Relaxed surfaces of MnGa3Ir2Rh2 (F-43m)

Miller indices refer to the conventional cell with roughly a = 12.1 Å. A slab's termination, or an adsorbate's site, needn't be the most stable one. Unless it was free, the lattice is the bulk crystal's, which may come from another functional.

A (110) slab (36 Ga, 24 Ir, 12 Mn and 24 Rh atoms, net moment 55.1 μB), relaxed in r2SCAN with the first 32 atoms held:
96
Lattice="8.5351 0 0 0 12.0705 0 0 0 25.0661" pbc="T T F"
Ga 4.268 10.522 11.439
Ga 0 10.602 11.438
Rh 2.178 0 11.539
Rh 6.357 0 11.539
Mn 0 1.51 11.497
Ga 4.268 1.509 11.495
Ir 2.176 3.018 11.452
Ir 6.359 3.018 11.452
Rh 2.09 6.035 11.451
Rh 6.445 6.035 11.451
Ga 0 7.544 11.495
Mn 4.268 7.545 11.493
Ir 2.091 9.053 11.537
Ir 6.444 9.053 11.537
Ga 0 4.487 11.551
Ga 4.268 4.567 11.552
Ir 4.268 0 13.629
Ga 2.078 1.548 13.629
Ga 6.457 1.548 13.629
Rh 0 3.018 13.629
Rh 4.268 2.955 13.629
Mn 2.132 4.525 13.629
Mn 6.403 4.525 13.629
Ir 4.268 6.035 13.629
Ir 0 6.095 13.629
Ga 2.191 7.504 13.629
Ga 6.344 7.504 13.629
Rh 0 9.053 13.629
Rh 4.268 9.115 13.629
Ga 2.134 10.562 13.629
Ga 6.401 10.562 13.629
Ir 0 12.01 13.629
Ga 0 4.411 7.045
Mn 0 1.552 7.081
Ga 4.268 1.577 7.094
Ga 4.268 4.587 7.08
Ga 0 7.53 7.09
Mn 4.268 7.531 7.087
Ga 4.268 10.453 7.154
Ga 0 10.625 7.178
Rh 2.238 0.002 7.312
Rh 6.297 0.002 7.312
Ir 2.062 9.053 7.339
Ir 6.473 9.053 7.339
Ir 2.19 3.049 7.368
Ir 6.345 3.049 7.368
Rh 2.044 5.999 7.355
Rh 6.491 5.999 7.355
Ir 0 0.011 9.34
Ga 2.086 1.481 9.348
Ga 6.449 1.481 9.348
Ir 4.268 0.039 9.417
Rh 4.268 3.016 9.435
Rh 0 3.062 9.395
Ga 2.132 4.529 9.369
Ga 6.404 4.529 9.369
Ir 0 6.039 9.426
Ir 4.268 5.99 9.366
Ga 2.18 7.563 9.35
Ga 6.355 7.563 9.35
Rh 0 9.012 9.427
Rh 4.268 9.039 9.367
Mn 2.14 10.567 9.361
Mn 6.395 10.567 9.361
Ga 4.268 1.533 15.735
Ga 0 4.489 15.722
Ga 4.268 4.559 15.718
Rh 2.115 6.044 15.74
Rh 6.42 6.044 15.74
Ga 0 7.528 15.738
Ir 2.115 9.062 15.707
Ir 6.42 9.062 15.707
Rh 2.153 12.056 15.685
Rh 6.382 12.056 15.685
Mn 0 1.519 15.766
Ir 2.153 3.008 15.767
Ir 6.382 3.008 15.767
Mn 4.268 7.544 15.771
Ga 4.268 10.508 15.839
Ga 0 10.602 15.834
Ir 4.268 0.09 17.725
Rh 0 8.958 17.742
Ir 0 0.064 17.792
Rh 0 3.073 17.808
Rh 4.268 3.052 17.777
Ir 0 6.01 17.757
Ir 4.268 5.989 17.785
Rh 4.268 8.978 17.819
Ga 2.111 1.476 17.992
Ga 6.424 1.476 17.992
Ga 2.157 7.531 17.994
Ga 6.378 7.531 17.994
Mn 2.138 10.576 18.011
Mn 6.397 10.576 18.011
Ga 2.132 4.552 18.06
Ga 6.403 4.552 18.06

A (111) slab (24 Ga, 16 Ir, 8 Mn and 16 Rh atoms, net moment 37.6 μB), relaxed in r2SCAN with the first 28 atoms held:
64
Lattice="8.5351 0 0 -4.2676 7.3916 0 0 0 28.3137" pbc="T T F"
Ga 2.19 1.264 11.539
Ga 6.345 1.264 11.539
Ga 0 4.928 11.491
Ga 4.268 4.863 11.539
Ir 0 0 12.433
Ir -2.091 3.72 12.467
Ir 2.091 3.72 12.467
Ir 0 7.343 12.467
Ga 0 2.464 13.304
Mn 4.268 2.464 13.301
Ga -2.134 6.16 13.304
Ga 2.134 6.16 13.304
Rh 2.09 1.207 14.139
Rh 6.445 1.207 14.139
Rh 4.268 4.979 14.139
Rh 0 4.928 14.175
Ga 0 0 15.114
Ga 4.268 0.066 15.069
Ga 2.191 3.663 15.069
Ga 6.344 3.663 15.069
Ir 0 2.513 15.882
Ir 4.268 2.464 15.917
Ir -2.091 6.135 15.882
Ir 2.091 6.135 15.882
Mn 2.132 1.231 16.789
Mn 6.403 1.231 16.789
Ga 0 4.928 16.788
Mn 4.268 4.93 16.789
Rh 4.24 0.037 7.508
Rh 2.152 3.653 7.508
Ga 4.347 2.51 8.046
Ga 2.123 6.154 8.013
Ga -0.025 2.498 8.131
Ga -2.116 6.121 8.131
Ir 2.106 1.216 9.017
Ir 6.442 1.198 8.998
Ir 0.004 4.93 8.988
Ir 4.258 4.98 8.998
Ga 0.014 0.008 9.701
Mn -2.134 3.696 9.653
Mn 2.123 3.69 9.875
Mn -0.01 7.385 9.875
Rh 4.287 2.475 10.721
Rh -0.019 2.425 10.763
Rh -2.177 6.163 10.763
Rh 2.184 6.188 10.769
Rh -2.088 3.722 17.641
Rh 2.068 3.714 17.637
Rh -0.018 7.326 17.637
Rh 0.03 0.017 17.66
Ga 4.287 2.475 18.401
Ga 2.208 6.203 18.437
Ga -0.018 2.407 18.648
Ga -2.192 6.173 18.648
Ir 6.382 1.244 19.377
Ir 2.17 1.253 19.355
Ir -0.051 4.898 19.354
Ir 4.268 4.905 19.377
Mn 0.013 0.007 20.334
Ga -2.112 3.708 20.295
Ga 2.049 3.619 20.407
Ga -0.109 7.356 20.407
Rh 4.273 2.467 20.807
Rh 1.999 6.082 20.805

A (100) slab (24 Ga, 16 Ir, 8 Mn and 16 Rh atoms, net moment 37.4 μB), relaxed in r2SCAN with the first 24 atoms held:
64
Lattice="8.5351 0 0 0 8.5351 0 0 0 26.451" pbc="T T F"
Ir 0 0 11.737
Rh 2.09 2.09 11.737
Rh 6.445 2.09 11.737
Ir 0 4.268 11.677
Ir 4.268 4.268 11.737
Rh 2.09 6.445 11.737
Rh 6.445 6.445 11.737
Ir 4.268 0 11.797
Ga 2.134 0 13.246
Ga 6.401 0 13.246
Ga 4.268 2.191 13.205
Mn 2.132 4.268 13.247
Mn 6.403 4.268 13.247
Ga 4.268 6.344 13.205
Ga 0 2.19 13.285
Ga 0 6.345 13.285
Rh 0 0 14.692
Rh 4.268 0 14.754
Ir 2.176 2.091 14.754
Ir 6.359 2.091 14.754
Rh 0 4.268 14.754
Rh 4.268 4.268 14.817
Ir 2.176 6.444 14.754
Ir 6.359 6.444 14.754
Mn 2.101 0 7.185
Mn 6.435 0 7.185
Ga 0 2.216 7.383
Ga 4.268 2.208 7.421
Ga 0 6.319 7.383
Ga 4.268 6.327 7.421
Rh 4.268 0 8.633
Rh 0 0 8.74
Ir 2.105 2.109 8.715
Ir 6.43 2.109 8.715
Rh 4.268 4.268 8.715
Ir 2.105 6.426 8.715
Ir 6.43 6.426 8.715
Rh 0 4.268 8.769
Ga 2.189 4.268 10.143
Ga 6.346 4.268 10.143
Ga 2.204 0 10.171
Ga 6.332 0 10.171
Ga 0 2.127 10.249
Mn 4.268 2.122 10.239
Ga 0 6.408 10.249
Mn 4.268 6.413 10.239
Ga 2.081 4.268 16.231
Ga 6.455 4.268 16.231
Ga 2.084 0 16.325
Ga 6.451 0 16.325
Mn 0 2.136 16.33
Mn 0 6.399 16.33
Ga 4.268 2.171 16.379
Ga 4.268 6.364 16.379
Ir 0 0 17.639
Ir 4.268 0 17.556
Rh 2.147 2.13 17.693
Rh 6.388 2.13 17.693
Rh 2.147 6.405 17.693
Rh 6.388 6.405 17.693
Ir 0 4.268 17.782
Ir 4.268 4.268 17.767
Ga 2.143 4.268 19.031
Ga 6.393 4.268 19.031

A (311) slab (36 Ga, 24 Ir, 12 Mn and 24 Rh atoms, net moment 55.1 μB), relaxed in r2SCAN with the first 36 atoms held:
96
Lattice="8.5351 0 0 -4.2676 14.1539 0 0 0 26.1071" pbc="T T F"
Ir 2.176 3.178 11.246
Ir 6.359 3.178 11.246
Ir 0 10.294 11.264
Ir 4.268 10.268 11.319
Ga 0 7.653 11.731
Ga 4.268 7.686 11.658
Ga 2.077 0.626 11.756
Ga 6.459 0.626 11.756
Rh 0 5.147 12.174
Rh 4.268 5.12 12.231
Rh -2.09 12.184 12.155
Rh 2.09 12.184 12.155
Mn 0 2.576 12.629
Ga 4.268 2.573 12.629
Ga -2.134 9.65 12.629
Ga 2.134 9.65 12.629
Ir 4.268 0.026 13.03
Ir 0 0 13.084
Ir 2.176 7.115 13.102
Ir 6.359 7.115 13.102
Ga 2.078 4.52 13.503
Ga 6.457 4.52 13.503
Ga 4.268 11.649 13.527
Ga 0 11.614 13.598
Rh 0 9.034 13.938
Rh 2.178 1.97 14.013
Rh 6.357 1.97 14.013
Rh 4.268 9.007 13.994
Mn 0 6.432 14.447
Ga 4.268 6.434 14.449
Mn -2.132 13.51 14.45
Mn 2.132 13.51 14.45
Ir 4.268 3.86 14.904
Ir -2.176 10.899 14.886
Ir 2.176 10.899 14.886
Ir 0 3.835 14.958
Ga 0 4.876 7.286
Ir 0 2.507 7.96
Ga 0 0.01 8.146
Ga 2.217 6.94 8.252
Ga 6.318 6.94 8.252
Rh 2.067 4.472 8.639
Rh 6.468 4.472 8.639
Rh 4.268 11.74 8.672
Ga 2.256 1.88 8.84
Ga 6.279 1.88 8.84
Rh 0 11.573 8.774
Mn 4.268 9.072 8.927
Ga 0 9.125 8.964
Ir 0 6.623 9.309
Ir 4.268 6.434 9.444
Ir -2.125 13.594 9.533
Ir 2.125 13.594 9.533
Ga -2.203 10.977 9.745
Ga 2.203 10.977 9.745
Ga 4.268 3.895 9.775
Ga 0 3.908 10.02
Rh 4.268 1.351 10.31
Rh -2.11 8.44 10.35
Rh 2.11 8.44 10.35
Rh 0 1.303 10.425
Mn 2.124 5.799 10.819
Mn 6.411 5.799 10.819
Mn 4.268 12.88 10.819
Ga 0 12.966 10.775
Ga 0 1.153 15.381
Ga 4.268 1.202 15.399
Ga -2.071 8.316 15.395
Ga 2.071 8.316 15.395
Rh 2.165 5.752 15.777
Rh 6.37 5.752 15.777
Rh 0 12.849 15.776
Rh 4.268 12.774 15.884
Ga 2.153 3.133 16.241
Ga 6.382 3.133 16.241
Mn 0 10.269 16.213
Ga 4.268 10.299 16.42
Ir 2.141 0.612 16.686
Ir 6.394 0.612 16.686
Ir 4.268 7.718 16.664
Ir 0 7.631 16.775
Ga -2.151 12.27 17.25
Ga 2.151 12.27 17.25
Ga 0 5.183 17.323
Rh 0 2.585 17.447
Ga 4.268 5.284 17.424
Rh 4.268 2.623 17.515
Rh -2.131 9.625 17.504
Rh 2.131 9.625 17.504
Mn 4.268 0.011 18.103
Mn 2.176 7.002 18.16
Mn 6.359 7.002 18.16
Ir 2.139 4.38 18.295
Ir 6.396 4.38 18.295
Ir 0 11.549 18.282
Ga 0 9.137 18.793
